Relaxed crystal structures

Ce3SnN (Pm-3m), relaxed in r2SCAN:
{"group": "Pm-3m", "cell": {"a": 4.969}, "sites": [["Ce", "3c", 0, 0.5, 0.5], ["Sn", "1a", 0, 0, 0], ["N", "1b", 0.5, 0.5, 0.5]]}
